Relaxed structures: Fm-3m CaO(100) on P-421m BaS3(001)

4 cells of CaO(100) on 1 of BaS3(001), with [01-1] along [100]; the film is strained by +1.3% and +1.3% in the plane and −0.4% along its normal. The learned potential PET-MAD placed the film on the substrate, for up to three pairs of terminations. DFT then relaxed up to 6 Å on each side of the interface, with the rest of the substrate held and the rest of the film rigid, and the same atoms of each slab alone.

The interface (10 Ba, 32 Ca, 32 O and 30 S atoms), relaxed in r2SCAN+rVV10:
104
Lattice="6.8689 0 0 0 6.8689 0 0 0 53.76" pbc="T T F"
S 5.651 2.229 6.842
S 1.2 4.654 6.855
S 6.857 3.437 8.019
Ba 6.864 0.014 8.709
Ba 3.431 3.442 8.707
S 3.437 0.001 9.579
S 2.197 1.24 10.681
S 4.675 5.627 10.677
S 5.623 2.189 10.943
S 1.236 4.675 10.94
S 6.867 3.432 12.058
Ba 0 0 12.918
Ba 3.434 3.434 12.918
S 3.434 0 13.782
S 2.204 1.231 14.905
S 4.665 5.638 14.905
S 5.638 2.204 15.096
S 1.231 4.665 15.096
S 0 3.434 16.218
Ba 0 0 17.082
Ba 3.434 3.434 17.082
S 3.434 0 17.946
S 2.204 1.231 19.069
S 4.665 5.638 19.069
S 5.638 2.204 19.26
S 1.231 4.665 19.26
S 0 3.434 20.382
Ba 0 0 21.246
Ba 3.434 3.434 21.246
S 3.439 6.864 22.083
S 2.201 1.233 23.205
S 4.678 5.625 23.203
S 5.632 2.188 23.491
S 1.246 4.671 23.495
S 0.005 3.427 24.594
Ba 3.439 3.427 25.469
Ba 0.006 6.864 25.47
S 3.456 6.863 26.128
S 2.206 1.222 27.26
S 4.682 5.614 27.26
O 0.091 0.035 30.314
Ca 1.828 1.738 30.28
Ca 5.239 1.747 30.303
O 0.095 3.471 30.274
O 3.529 3.468 30.314
Ca 1.819 5.195 30.297
Ca 5.231 5.204 30.281
O 3.529 0.037 30.364
Ca 0.095 0.035 32.637
O 1.808 1.756 32.631
O 5.251 1.758 32.627
Ca 0.095 3.47 32.63
Ca 3.529 3.47 32.637
O 1.807 5.183 32.625
O 5.249 5.183 32.631
Ca 3.529 0.035 32.65
O 0.094 0.036 35.011
O 3.529 0.036 35.011
Ca 1.812 1.753 35.011
Ca 5.246 1.753 35.011
O 0.094 3.47 35.011
O 3.529 3.47 35.011
Ca 1.812 5.187 35.011
Ca 5.246 5.187 35.011
Ca 0.094 0.036 37.398
Ca 3.529 0.036 37.398
O 1.812 1.753 37.398
O 5.246 1.753 37.398
Ca 0.094 3.47 37.398
Ca 3.529 3.47 37.398
O 1.812 5.187 37.398
O 5.246 5.187 37.398
O 0.094 0.036 39.785
O 3.529 0.036 39.785
Ca 1.812 1.753 39.785
Ca 5.246 1.753 39.785
O 0.094 3.47 39.785
O 3.529 3.47 39.785
Ca 1.812 5.187 39.785
Ca 5.246 5.187 39.785
Ca 0.094 0.036 42.173
Ca 3.529 0.036 42.173
O 1.812 1.753 42.173
O 5.246 1.753 42.173
Ca 0.094 3.47 42.173
Ca 3.529 3.47 42.173
O 1.812 5.187 42.173
O 5.246 5.187 42.173
O 0.093 0.035 44.543
O 3.527 0.035 44.543
O 0.093 3.469 44.543
O 3.527 3.469 44.543
Ca 1.813 1.752 44.551
Ca 5.247 1.752 44.551
Ca 1.813 5.187 44.551
Ca 5.247 5.187 44.551
Ca 0.095 0.033 46.897
Ca 3.529 0.033 46.897
O 1.811 1.75 46.87
O 5.245 1.75 46.87
Ca 0.095 3.467 46.897
Ca 3.529 3.467 46.897
O 1.811 5.184 46.87
O 5.245 5.184 46.87

The strained slab of Fm-3m CaO(100) alone (32 Ca and 32 O atoms), relaxed in r2SCAN+rVV10:
64
Lattice="6.8689 0 0 0 6.8689 0 0 0 30.24" pbc="T T F"
O 0.097 0.034 6.844
O 3.532 0.034 6.844
Ca 1.815 1.751 6.825
Ca 5.25 1.751 6.825
O 0.097 3.468 6.844
O 3.532 3.468 6.844
Ca 1.815 5.185 6.825
Ca 5.25 5.185 6.825
Ca 0.098 0.034 9.167
Ca 3.532 0.034 9.167
O 1.815 1.752 9.157
O 5.249 1.752 9.157
Ca 0.098 3.468 9.167
Ca 3.532 3.468 9.167
O 1.815 5.186 9.157
O 5.249 5.186 9.157
O 0.098 0.035 11.54
O 3.532 0.035 11.54
Ca 1.815 1.752 11.54
Ca 5.249 1.752 11.54
O 0.098 3.469 11.54
O 3.532 3.469 11.54
Ca 1.815 5.186 11.54
Ca 5.249 5.186 11.54
Ca 0.098 0.035 13.927
Ca 3.532 0.035 13.927
O 1.815 1.752 13.927
O 5.249 1.752 13.927
Ca 0.098 3.469 13.927
Ca 3.532 3.469 13.927
O 1.815 5.186 13.927
O 5.249 5.186 13.927
O 0.098 0.035 16.314
O 3.532 0.035 16.314
Ca 1.815 1.752 16.314
Ca 5.249 1.752 16.314
O 0.098 3.469 16.314
O 3.532 3.469 16.314
Ca 1.815 5.186 16.314
Ca 5.249 5.186 16.314
Ca 0.098 0.035 18.701
Ca 3.532 0.035 18.701
O 1.815 1.752 18.701
O 5.249 1.752 18.701
Ca 0.098 3.469 18.701
Ca 3.532 3.469 18.701
O 1.815 5.186 18.701
O 5.249 5.186 18.701
O 0.096 0.034 21.071
O 3.531 0.034 21.071
Ca 1.816 1.752 21.08
Ca 5.251 1.752 21.08
O 0.096 3.469 21.071
O 3.531 3.469 21.071
Ca 1.816 5.186 21.08
Ca 5.251 5.186 21.08
Ca 0.098 0.032 23.426
Ca 3.533 0.032 23.426
O 1.814 1.749 23.399
O 5.248 1.749 23.399
Ca 0.098 3.467 23.426
Ca 3.533 3.467 23.426
O 1.814 5.183 23.399
O 5.248 5.183 23.399
